Relaxed surfaces of ZrNbB2 (Amm2)

Miller indices refer to the conventional cell with roughly a = 3.2 Å, b = 3.4 Å, c = 9.2 Å. A slab's termination, or an adsorbate's site, needn't be the most stable one. Unless it was free, the lattice is the bulk crystal's, which may come from another functional.

A (111) slab (8 B, 4 Nb and 4 Zr atoms), relaxed in RPBE with the first 8 atoms held:
16
Lattice="4.695 0 0 -1.2536 4.7539 0 0 0 22.704" pbc="T T F"
B 1.259 1.621 6.398
Nb 3.627 2.208 6.519
Zr 1.265 4.185 6.864
B 0.174 0.344 7.121
B 3.761 0.979 8.52
Nb 1.413 1.692 8.701
Zr -0.934 3.602 9.187
B 1.413 4.498 9.414
B 1.561 0.37 10.79
Nb 3.905 1.107 11.017
Zr 1.55 2.996 11.43
B -0.794 3.901 11.69
Nb 1.721 0.554 13.148
B 2.808 4.546 13.087
Zr -0.652 2.524 13.807
B 1.665 3.366 13.792

A (111) slab (8 B, 4 Nb and 4 Zr atoms), relaxed in RPBE with the first 8 atoms held:
16
Lattice="4.695 0 0 -1.2536 4.7539 0 0 0 22.704" pbc="T T F"
Zr -0.638 2.543 6.404
B 1.682 3.395 6.399
Nb 1.734 0.574 7.055
B 2.826 4.576 7.124
B -0.774 3.921 8.52
Zr 1.573 3.025 8.748
Nb 3.921 1.115 9.233
B 1.573 0.402 9.414
B 1.423 4.499 10.822
Zr -0.916 3.615 11.052
Nb 1.439 1.729 11.466
B 3.777 0.998 11.68
B 0.199 0.383 13.081
Zr 1.284 4.216 13.346
Nb 3.647 2.234 13.684
B 1.281 1.652 13.785

A (111) slab with O added as an adsorbate (24 B, 12 Nb, 1 O and 12 Zr atoms), relaxed in RPBE with the first 24 atoms held:
49
Lattice="-5.9486 4.7539 0 -8.1363 -4.7539 0 0 0 22.704" pbc="T T F"
B -6.878 -3.133 6.398
B -8.131 1.621 6.398
B -3.436 1.621 6.398
Nb -9.204 -2.546 6.519
Nb -4.509 -2.546 6.519
Nb -5.763 2.208 6.519
Zr -11.566 -0.569 6.864
Zr -6.871 -0.569 6.864
Zr -2.176 -0.569 6.864
B -7.962 -4.41 7.121
B -9.215 0.344 7.121
B -4.52 0.344 7.121
B -9.07 -3.775 8.52
B -10.324 0.979 8.52
B -5.629 0.979 8.52
Nb -6.723 -3.062 8.701
Nb -7.977 1.692 8.701
Nb -3.282 1.692 8.701
Zr -9.07 -1.152 9.187
Zr -4.375 -1.152 9.187
Zr -5.629 3.602 9.187
B -11.418 -0.256 9.414
B -6.723 -0.256 9.414
B -2.028 -0.256 9.414
B -12.538 0.38 10.777
B -7.824 0.376 10.789
B -3.133 0.351 10.807
Nb -8.945 -3.644 11.025
Nb -10.182 1.117 11.018
Nb -5.464 1.11 11.027
Zr -6.595 -1.754 11.413
Zr -11.287 -1.717 11.433
Zr -7.835 2.98 11.411
B -4.231 -0.887 11.684
B -8.934 -0.838 11.689
B -5.498 3.892 11.678
B -0.65 -0.253 13.067
B -5.317 -0.248 13.084
B -9.991 -0.141 13.101
Nb -12.423 0.596 13.129
Nb -2.95 0.47 13.201
Nb -7.647 0.555 13.152
Zr -4.103 -2.293 13.803
Zr -8.811 -2.204 13.779
B -6.465 -1.43 13.771
Zr -5.325 2.535 13.803
B -7.703 3.268 13.773
B -11.188 -1.123 13.95
O -2.927 2.275 14.465

A (111) slab with O added as an adsorbate (24 B, 12 Nb, 1 O and 12 Zr atoms), relaxed in RPBE with the first 24 atoms held:
49
Lattice="-5.9486 4.7539 0 -8.1363 -4.7539 0 0 0 22.704" pbc="T T F"
Zr -8.774 -2.211 6.404
Zr -4.079 -2.211 6.404
B -11.149 -1.359 6.399
B -6.454 -1.359 6.399
Zr -5.333 2.543 6.404
B -7.708 3.395 6.399
B -10.006 -0.178 7.124
B -5.311 -0.178 7.124
B -0.616 -0.178 7.124
Nb -12.351 0.574 7.055
Nb -7.656 0.574 7.055
Nb -2.961 0.574 7.055
B -8.911 -0.833 8.52
B -4.216 -0.833 8.52
B -5.469 3.921 8.52
Zr -11.258 -1.729 8.748
Zr -6.563 -1.729 8.748
Zr -7.817 3.025 8.748
Nb -8.911 -3.639 9.233
Nb -10.164 1.115 9.233
Nb -5.469 1.115 9.233
B -12.512 0.402 9.414
B -7.817 0.402 9.414
B -3.122 0.402 9.414
B -11.41 -0.257 10.829
B -2.02 -0.254 10.818
B -6.712 -0.249 10.819
Zr -9.055 -1.144 11.047
Zr -4.358 -1.134 11.041
Zr -5.61 3.614 11.047
Nb -6.684 -3.03 11.502
Nb -7.955 1.734 11.452
Nb -3.252 1.722 11.468
B -9.041 -3.765 11.685
B -10.306 0.993 11.679
B -5.612 0.998 11.673
B -9.179 0.387 13.043
B -7.977 -4.399 13.053
B -4.501 0.368 13.082
Zr -6.875 -0.499 13.325
Zr -11.544 -0.519 13.403
Zr -2.159 -0.523 13.354
Nb -9.209 -2.519 13.675
Nb -4.444 -2.531 13.683
Nb -5.738 2.256 13.663
B -8.102 1.673 13.77
B -3.429 1.673 13.771
B -6.941 -3.112 13.934
O -11.831 1.177 14.814
